Relaxed surfaces of LaBiPb6 (Fm-3m)

Miller indices refer to the conventional cell with roughly a = 10.0 Å. A slab's termination, or an adsorbate's site, needn't be the most stable one. Unless it was free, the lattice is the bulk crystal's, which may come from another functional.

A (111) slab with F added as an adsorbate (Bi2FLa2Pb12), relaxed in RPBE with the first 8 atoms held:
17
Lattice="7.1902 0 0 -3.5951 6.2269 0 0 0 24.4461" pbc="T T F"
Pb 0 1.967 6.638
Pb -1.892 5.243 6.638
Pb 1.892 5.243 6.638
Bi 3.595 2.076 6.724
Pb 1.798 1.038 9.505
Pb 5.393 1.038 9.505
La 0 4.151 9.505
Pb 3.595 4.151 9.505
Pb -1.748 3.146 12.514
Pb 1.752 3.143 12.513
Pb 0.003 6.174 12.51
Bi 0.002 0.009 12.711
Pb 0.009 1.974 15.371
Pb -1.889 5.25 15.367
Pb 1.899 5.25 15.364
La 3.602 2.079 15.6
F 3.606 2.086 17.689
